Relaxed structures: amorphous Zr87Al13 oxynitride with 14% N

A learned potential made each cell by melting and quenching, and DFT then relaxed it at 0 K.

A cell of the glass, with its volume free (Al5N9O56Zr31), relaxed in r2SCAN+rVV10:
101
Lattice="10.7579 0 0 0 10.7579 0 0 0 10.7579" pbc="T T T"
Zr 4.133 3.964 0.108
O 8.378 4.955 0.083
O 7.971 7.75 0.071
O 0.266 4.246 0.154
O 5.395 6.487 0.168
O 5.942 9.495 0.213
Al 2.171 1.433 0.338
O 3.517 0.319 0.466
Zr 7.398 2.777 0.46
Al 2.951 9.369 0.493
O 0.022 6.934 0.746
O 4.958 2.44 1.174
O 2.806 4.916 1.356
Zr 8.865 6.422 1.39
Al 0.077 8.59 1.35
Zr 5.34 0.316 1.518
O 9.243 2.424 1.538
O 1.499 9.532 1.621
Zr 5.653 7.872 1.689
O 8.613 10.25 1.884
O 1.648 2.01 1.981
N 4.006 9.047 1.974
Zr 0.075 3.529 2.102
O 6.953 1.7 2.261
N 7.402 7.146 2.722
O 9.777 5.182 2.755
O 9.972 7.976 2.813
O 6.653 4.385 3.043
O 6.3 9.702 2.956
Zr 8.754 1.166 3.235
O 1.861 6.987 3.256
O 4.4 0.723 3.359
Zr 3.135 5.25 3.384
N 4.71 6.629 3.409
Zr 2.57 8.897 3.379
Zr 8.191 8.929 3.512
O 3.861 3.354 3.607
Zr 5.832 2.714 3.791
O 1.157 4.398 3.791
Al 6.45 5.989 3.758
Zr 2.641 1.674 3.916
O 10.125 2.512 3.986
Zr 0.099 6.317 4.187
O 9.581 10.346 4.333
O 1.69 10.602 4.279
O 7.181 1.127 4.584
Zr 5.606 10.519 4.997
O 3.826 9.007 5.055
O 7.186 9.225 5.245
O 9.209 6.324 5.389
O 0.627 8.087 5.412
O 3.323 5.421 5.471
O 4.74 1.627 5.557
O 6.513 3.567 5.552
N 6.481 6.537 5.613
Zr 4.513 7.03 5.565
O 1.917 2.392 5.653
Zr 0.152 3.266 5.746
Zr 0.168 10.093 5.877
O 0.639 5.388 6.111
Zr 7.758 5.092 6.4
O 10.221 1.21 6.515
O 9.201 8.828 6.842
O 1.991 0.18 6.943
O 9.185 3.571 6.957
N 5.314 9.674 7.004
Zr 5.376 2.806 7.137
Zr 7.211 8.393 7.089
Zr 10.414 7.18 7.211
Zr 3.211 9.358 7.228
Zr 2.389 5.298 7.45
N 3.267 7.283 7.358
O 3.51 3.546 7.46
O 6.759 1.371 7.714
Zr 8.719 1.628 7.864
O 0.804 3.361 7.943
O 6.407 4.543 7.871
O 0.704 9.047 7.946
Zr 2.307 1.921 8.041
N 8.678 6.073 8.127
O 4.271 1.308 8.345
O 6.006 7.236 8.423
N 0.663 6.017 8.711
O 7.335 9.575 8.725
Zr 5.572 10.611 8.942
Zr 9.999 4.47 9.014
O 9.405 0.208 9.067
O 3.791 9.396 9.233
Al 0.193 10.143 9.249
Zr 4.146 7.235 9.34
N 3.284 5.391 9.405
O 8.718 2.822 9.488
Zr 6.964 5.763 9.473
O 1.343 0.65 9.702
O 2.739 2.744 10.082
O 6.085 3.997 10.241
O 6.877 0.918 10.503
Zr 1.566 5.931 10.6
O 2.547 7.748 10.64
O 10.251 9.328 10.644
Zr 8.202 9.789 10.565

A cell of the glass, with its volume free (Al5N9O56Zr31), relaxed in r2SCAN+rVV10:
101
Lattice="10.5249 0 0 0 10.5249 0 0 0 10.5249" pbc="T T T"
O 3.175 2.922 0.188
N 3.674 8.764 0.182
Zr 1.851 9.92 0.296
Zr 1.603 4.233 0.38
O 1.086 7.865 0.391
Zr 6.894 2.908 0.48
O 3.201 5.893 0.533
Zr 8.278 9.973 1.058
O 0.073 0.376 1.151
O 10.262 5.838 1.246
O 5.522 1.348 1.336
O 10.481 3.159 1.26
O 7.581 4.603 1.258
Al 2.798 7.45 1.379
O 7.015 7.418 1.438
O 5.233 3.858 1.5
N 8.278 1.586 1.631
Zr 5.508 5.8 1.613
Zr 4.963 9.844 1.556
O 3.009 0.482 1.7
Zr 3.803 2.457 2.145
O 2.438 3.986 2.348
O 1.903 8.844 2.345
O 4.293 7.398 2.458
Zr 9.078 4.539 2.576
Zr 0.203 7.504 2.592
O 6.85 9.833 2.641
Zr 10.187 1.612 2.848
O 9.182 8.934 2.775
O 1.808 6.38 3.03
O 6.471 5.952 3.425
Zr 6.95 1.538 3.471
Zr 7.326 7.869 3.542
O 9.22 6.267 3.649
O 4.566 10.275 3.563
O 5.12 2.783 3.803
Zr 2.505 10.224 3.775
O 2.66 1.906 3.87
O 0.594 0.188 3.961
N 7.766 3.43 3.966
N 10.484 3.501 3.992
Zr 1.719 4.622 4.148
Al 4.152 7.256 4.239
N 8.775 1.057 4.361
Zr 6.295 4.507 4.843
O 4.203 5.593 4.834
O 0.274 8.013 4.766
N 5.637 8.147 4.843
O 2.901 8.355 4.866
Zr 9.545 9.746 5.081
Al 5.032 9.873 5.309
O 5.959 0.96 5.4
Zr 3.931 2.163 5.446
N 8.233 8.145 5.452
Zr 9.253 2.694 5.721
O 3.356 0.183 5.758
O 0.961 5.822 5.847
Zr 9.44 6.426 5.849
O 2.607 3.921 5.86
N 7.519 5.584 6.163
O 5.131 3.578 6.352
Zr 1.665 7.83 6.453
Al 4 5.024 6.611
Zr 6.429 7.541 6.699
O 0.408 9.755 6.662
O 0.4 2.05 6.765
O 8.429 0.095 6.869
Al 6.778 0.868 7.043
O 7.573 2.581 6.952
O 9.675 4.403 7.025
O 5.699 9.64 6.978
O 3.114 6.58 7.163
O 3.003 2.109 7.372
Zr 1.78 0.512 7.601
Zr 1.166 4.01 7.565
O 5.49 5.743 7.557
O 10.328 7.519 7.747
O 2.745 9.148 7.814
Zr 7.405 4.39 8.048
O 7.702 8.324 8.125
O 3.439 4.401 8.342
Zr 9.344 9.495 8.292
O 5.566 1.074 8.416
O 5.272 7.851 8.642
Zr 4.589 9.742 8.803
Zr 4.149 2.538 8.979
Zr 3.917 6.328 9.102
O 0.544 0.01 9.188
N 1.128 5.375 9.205
O 8.283 5.933 9.22
O 0.965 2.806 9.298
O 5.933 3.514 9.281
O 3.097 0.599 9.418
O 8.455 3.131 9.599
O 8.563 0.356 9.66
Zr 10.214 6.627 9.76
Zr 7.022 7.526 9.902
Zr 9.898 1.843 10.162
O 5.672 6.002 10.174
O 9.024 8.425 10.305
O 6.353 9.564 10.505

A cell of the glass, with its volume free (Al5N9O56Zr31), relaxed in r2SCAN+rVV10:
101
Lattice="10.7654 0 0 0 10.7654 0 0 0 10.7654" pbc="T T T"
O 0.418 5.95 0.12
Zr 7.84 8.205 0.101
O 6.708 1.512 0.197
N 2.068 2.026 0.202
Zr 4.02 9.06 0.182
Zr 4.062 2.293 0.276
Zr 7.106 5.08 0.274
O 2.878 7.273 0.261
Zr 0.945 7.963 0.449
O 3.103 4.414 0.46
Zr 8.865 2.297 0.8
O 10.636 3.653 0.853
O 4.336 0.373 0.985
O 5.265 5.697 0.968
O 5.838 8.912 1.186
O 0.215 9.74 1.154
O 7.76 6.631 1.547
Zr 6.514 0.154 1.676
O 10.645 1.386 1.732
Al 1.304 2.445 1.846
O 7.749 3.816 1.752
Al 0.296 5.209 1.794
N 8.17 9.356 1.788
O 2.874 9.295 1.96
O 4.699 3.035 2.139
Zr 3.949 4.977 2.343
O 8.236 1.111 2.418
N 0.727 7.132 2.51
Al 3.6 0.094 2.638
O 1.643 4.124 2.597
Zr 9.767 10.397 2.629
O 2.396 1.42 2.945
O 9.853 4.967 3.085
Zr 7.356 7.935 3.109
N 5.338 0.55 3.383
O 3.615 6.78 3.441
O 5.879 5.239 3.528
Zr 7.835 4.612 3.601
Zr 2.249 8.228 3.638
O 0.637 10.221 3.9
Zr 10.323 6.663 4.229
Zr 5.146 2.501 4.292
O 3.744 4.295 4.328
O 3.203 10.099 4.293
N 9.015 8.88 4.394
N 8.176 6.474 4.46
O 5.882 8.227 4.491
Al 1.902 0.653 4.608
O 7.214 3.021 4.665
Zr 1.803 3.643 4.699
O 0.695 2.015 4.86
Zr 4.84 6.18 5.209
O 0.927 7.92 5.227
O 0.747 5.322 5.278
Zr 5.198 10.175 5.292
O 3.37 2.059 5.371
Zr 10.506 9.547 5.755
O 5.79 1.305 5.921
O 3.218 6.596 6.143
Zr 7.858 7.845 6.097
O 1.426 0.026 6.267
Zr 7.879 1.923 6.398
O 5.168 4.514 6.488
O 9.414 0.431 6.554
O 9.55 2.969 6.576
O 6.791 9.593 6.583
O 1.79 3.546 6.762
N 4.016 9.448 6.801
O 6.036 6.986 6.92
Zr 0.354 1.873 7.108
O 8.547 6.073 7.124
Zr 1.697 5.803 7.179
N 9.417 8.538 7.289
Zr 3.762 3.046 7.465
O 7.005 3.234 7.65
Zr 6.822 5.194 7.745
Zr 2.559 10.228 8.041
O 2.68 1.435 8.09
Zr 5.513 8.925 8.101
O 1.103 7.418 8.243
O 7.562 0.992 8.28
O 0.089 5.044 8.385
Zr 8.957 10.314 8.524
O 0.31 10.697 8.485
N 2.903 4.719 8.615
Zr 9.864 6.839 8.586
O 0.21 2.41 9.105
Al 6.783 2.27 9.25
O 4.941 2.455 9.181
O 7.279 9.301 9.302
O 4.382 10.163 9.265
O 5.768 4.951 9.411
O 4.977 7.641 9.599
O 7.975 6.369 9.664
Zr 1.099 4.026 9.876
O 7.965 3.459 10.019
Zr 4 5.849 9.998
O 9.779 8.305 10.122
O 2.011 9.634 10.087
O 9.312 0.61 10.357
Zr 0.657 0.505 10.475

A cell of the glass, with its volume free (Al4N10O57Zr33), relaxed in r2SCAN+rVV10:
104
Lattice="10.8971 0 0 0 10.8971 0 0 0 10.8971" pbc="T T T"
O 6.139 1.957 0.056
O 6.352 4.527 0.106
O 3.469 8.93 0.244
Zr 2.457 3.404 0.305
O 3.288 5.284 0.27
Zr 5.584 8.58 0.366
O 5.126 10.715 0.6
N 9.086 2.209 0.822
Zr 2.443 7.225 1.019
O 7.293 9.353 0.957
Zr 7.225 0.453 1.142
O 3.582 1.838 1.109
O 0.788 4.115 1.236
Zr 10.6 0.8 1.305
Al 9.779 7.565 1.25
O 8.538 6.312 1.464
O 0.453 6.885 1.543
O 4.552 7.175 1.62
Zr 5.833 3.332 1.78
Zr 3.154 10.584 1.783
O 1.896 8.914 2.12
O 9.021 0.246 2.567
O 1.38 0.609 2.554
N 6.576 1.595 2.706
O 9.82 8.542 2.73
O 4.293 4.081 2.915
N 7.374 4.19 2.877
Zr 8.638 2.538 2.986
O 10.65 2.654 3.248
Zr 0.742 4.686 3.201
N 2.247 6.262 3.237
O 4.212 10.169 3.314
Zr 8.053 5.976 3.459
Zr 4.342 6.202 3.478
Zr 0.826 7.827 3.55
O 6.324 6.997 3.564
O 10.183 5.868 3.929
O 7.048 9.954 3.875
Zr 9.052 9.675 4.224
O 3.172 1.358 4.469
Zr 1.037 1.478 4.516
O 1.787 9.188 4.69
Zr 6.489 0.867 4.764
N 1.662 3.674 4.789
O 8.264 1.92 4.882
Zr 3.686 3.327 4.866
O 4.173 7.832 4.853
Zr 6.142 8.485 5.048
O 10.473 10.827 5.038
O 8.135 7.983 5.207
Zr 3.421 10.263 5.258
N 4.634 5.186 5.444
O 10.547 8.12 5.351
O 7.976 5.361 5.512
O 5.553 2.561 5.619
O 10.778 2.35 6.043
N 5.337 10.349 6.035
O 1.851 0.314 6.339
Zr 6.453 4.299 6.303
O 7.808 10.886 6.281
Zr 9.337 6.646 6.463
Zr 0.731 9.487 6.524
Zr 3.794 6.762 6.685
Zr 9.139 1.484 6.882
O 5.86 7.504 6.882
O 3.028 2.957 6.976
Zr 1.075 3.726 6.961
O 2.876 8.707 6.989
O 2.076 5.735 7.138
O 10.508 5.156 7.172
O 7.773 2.99 7.269
O 10.228 10.728 7.676
O 10.563 7.778 7.877
Zr 6.404 10.629 7.888
Al 4.317 2.826 8.096
O 8.117 6.522 8.145
N 5.572 4.218 8.226
Al 6.735 7.696 8.4
O 7.779 9.144 8.417
O 10.604 2.337 8.547
O 5.235 1.357 8.564
O 1.192 9.604 8.627
O 3.946 6.913 8.745
O 7.855 0.959 8.823
Zr 0.788 6.161 8.812
Zr 3.087 9.008 9.09
Zr 9.712 9.249 9.148
O 5.264 9.31 9.071
Zr 0.878 0.657 9.175
Zr 7.044 2.801 9.243
O 1.375 4.168 9.289
O 8.51 4.04 9.644
O 2.966 0.258 9.695
O 3.827 2.967 9.774
Zr 4.876 5.439 9.846
O 1.744 7.482 9.968
O 10.287 5.561 10.142
N 6.32 6.996 10.055
Zr 10.358 3.478 10.338
Zr 8.152 5.946 10.323
Al 4.439 1.215 10.411
O 9.268 7.866 10.515
N 10.52 10.569 10.525
O 0.965 1.936 10.84

A cell of the glass, with its volume free (Al5N9O56Zr31), relaxed in r2SCAN+rVV10:
101
Lattice="10.7484 0 0 0 10.7484 0 0 0 10.7484" pbc="T T T"
O 1.652 2.02 0.216
N 6.219 4.875 0.353
O 8.521 6.248 0.451
O 10.605 4.632 0.638
O 10.209 8.689 0.75
O 3.744 9.3 0.798
Zr 3.057 0.633 0.927
Zr 10.44 6.629 1.048
Al 3.448 7.622 1.178
Zr 5.771 2.682 1.309
Zr 1.633 3.681 1.364
Zr 6.476 6.563 1.431
O 5.176 0.656 1.55
Zr 8.469 9.739 1.471
O 7.766 3.371 1.849
O 6.564 9.023 1.932
O 10.142 0.119 1.976
O 1.902 7.528 2.029
O 3.267 2.426 2.056
Zr 9.282 1.951 2.158
O 4.631 6.917 2.34
O 7.651 0.656 2.524
O 2.023 10.624 2.524
O 0.396 2.686 2.688
Zr 0.475 9.266 2.862
O 2.371 4.756 3.04
O 5.552 3.593 3.127
O 7.562 5.989 3.073
N 10.645 6.591 3.213
O 9.091 8.809 3.212
Al 1.72 6.36 3.424
Zr 5.973 10.439 3.503
O 4.172 9.409 3.749
Zr 3.654 3.268 3.887
O 9.049 2.978 4.023
Zr 7.402 4.129 4.146
O 4.559 1.33 4.226
Zr 8.94 7.022 4.242
Al 0.171 2.482 4.433
Zr 4.72 7.444 4.455
Zr 2.773 10.702 4.533
O 6.433 8.601 4.689
O 2.02 1.971 4.779
N 1.245 9.324 4.764
O 10.273 0.895 4.866
O 5.615 5.663 4.887
O 2.57 6.886 4.873
O 6.483 0.28 5.414
O 8.644 5.233 5.516
O 6.543 3.32 5.83
O 0.399 3.6 5.776
N 3.867 3.505 5.904
O 9.726 7.792 5.879
Zr 5.271 1.764 6.247
Zr 1.124 7.847 6.251
O 3.944 10.545 6.331
O 4.703 7.716 6.45
Zr 10.079 0.458 6.713
Zr 5.163 4.903 6.731
Zr 6.155 9.406 6.735
Zr 2.118 2.912 6.903
Zr 9.799 4.392 7.083
O 8.247 10.196 7.235
O 0.28 6.027 7.302
O 7.375 7.805 7.304
Al 9.01 8.559 7.32
O 10.706 9.318 7.364
O 1.22 1.039 7.466
O 9.282 2.132 7.663
O 3.671 1.81 7.918
O 6.22 1.014 7.999
N 3.246 5.343 7.967
N 2.189 8.463 8.016
O 5.443 3.588 8.298
Zr 3.21 10.505 8.299
O 5.731 6.096 8.44
Zr 4.001 7.474 8.359
N 0.761 3.582 8.46
N 5.008 9.251 8.613
O 8.516 4.893 8.762
Zr 1.488 5.428 8.969
O 9.288 7.933 8.963
Zr 8.069 1.041 9.106
Zr 7.59 6.766 9.096
O 9.947 0.04 9.217
Al 5.153 2.025 9.153
Zr 0.407 8.963 9.414
Zr 0.35 1.737 9.492
Zr 4.523 4.815 9.845
O 4.351 0.514 9.927
O 1.749 10.512 9.911
O 6.808 2.293 10.197
O 0.877 7.048 10.162
O 3.979 6.887 10.403
O 6.573 7.79 10.501
O 7.514 10.361 10.456
O 4.382 2.896 10.57
N 9.388 2.235 10.653
Zr 8.373 4.075 10.706
O 2.554 4.775 10.683
Zr 5.569 9.665 10.677

A cell of the glass, with its volume free (Al5N9O56Zr31), relaxed in r2SCAN+rVV10:
101
Lattice="10.6569 0 0 0 10.6569 0 0 0 10.6569" pbc="T T T"
Zr 0.15 5.377 0.09
O 5.699 0.783 0.243
N 0.808 3.324 0.232
O 4.535 6.617 0.352
O 2.765 8.352 0.398
Zr 3.881 10.346 0.356
O 2.196 5.578 0.604
Zr 6.319 5.854 0.717
O 0.006 0.694 0.781
Zr 9.573 2.413 0.757
O 7.788 9.697 0.792
Zr 2.572 3.518 1.336
O 5.193 9.009 1.414
Zr 6.236 2.467 1.561
O 0.295 8.925 1.756
Al 6.52 10.013 1.989
O 7.169 4.309 2.071
N 10.374 6.186 2.067
O 7.794 6.673 2.075
Zr 3.779 7.733 2.14
O 7.878 1.422 2.257
O 2.119 1.828 2.339
O 4.511 3.288 2.309
O 2.93 10.007 2.317
O 9.71 3.606 2.417
Al 8.813 5.13 2.395
Zr 0.929 0.248 2.667
O 5.187 6.22 2.672
O 5.471 0.671 2.782
Zr 9.372 8.045 2.778
O 2.206 4.484 3.091
Al 1.088 5.897 3.345
O 7.399 9.443 3.431
O 2.433 7.054 3.608
O 10.222 1.514 3.67
O 9.95 9.84 3.745
Zr 3.983 0.061 4.042
Zr 6.569 5.723 4.03
Zr 8.393 0.552 4.117
Zr 3.818 3.758 4.223
O 8.55 5.011 4.244
N 4.506 8.721 4.293
Zr 9.891 3.296 4.513
O 10.459 7.588 4.47
O 1.78 0.056 4.622
O 5.798 3.986 4.745
O 0.335 5.074 4.736
O 7.898 7.334 4.699
O 8.036 2.402 4.915
N 4.006 1.988 5.109
Zr 6.395 8.627 5.171
Zr 3.419 7.228 5.509
O 1.028 2.81 5.551
N 5.505 6.599 5.616
Zr 0.247 9.412 5.62
O 6.403 0.107 5.665
O 3.016 5.101 5.729
Zr 9.43 6.275 5.795
O 9.216 10.622 6.002
Zr 2.267 1.402 6.244
Zr 6.329 2.518 6.152
O 1.979 8.517 6.198
O 3.784 10.458 6.576
O 9.754 4.218 6.747
Zr 1.331 4.51 6.748
O 0.653 6.396 6.684
O 9.73 8.146 7.169
N 0.982 0.155 7.345
O 6.576 8.379 7.262
O 8.004 2.104 7.432
O 8.114 6.114 7.501
N 6.361 4.125 7.589
Zr 5.853 6.255 7.642
O 3.835 7.48 7.689
Zr 5.745 10.369 7.7
O 5.277 1.698 7.839
O 2.405 2.886 7.825
Zr 9.382 0.571 7.921
Zr 2.681 9.483 7.958
Al 0.27 7.084 8.235
Zr 8.405 3.896 8.293
O 4.2 5.222 8.683
N 7.535 10.304 8.664
O 1.216 5.517 8.843
Zr 8.243 8.192 8.758
O 10.131 2.199 8.918
Zr 4.776 3.337 8.976
O 1.508 8.084 8.958
O 4.474 9.68 9.131
O 9.802 9.671 9.307
Zr 1.47 1.935 9.45
O 6.857 6.864 9.638
Zr 3.021 6.631 9.664
O 9.878 7.07 9.701
N 2.137 0.005 9.876
Al 7.362 0.316 10.332
O 3.413 2.466 10.326
O 9.018 4.4 10.295
O 7.851 2.018 10.416
Zr 0.666 9.342 10.513
O 5.84 3.932 10.586
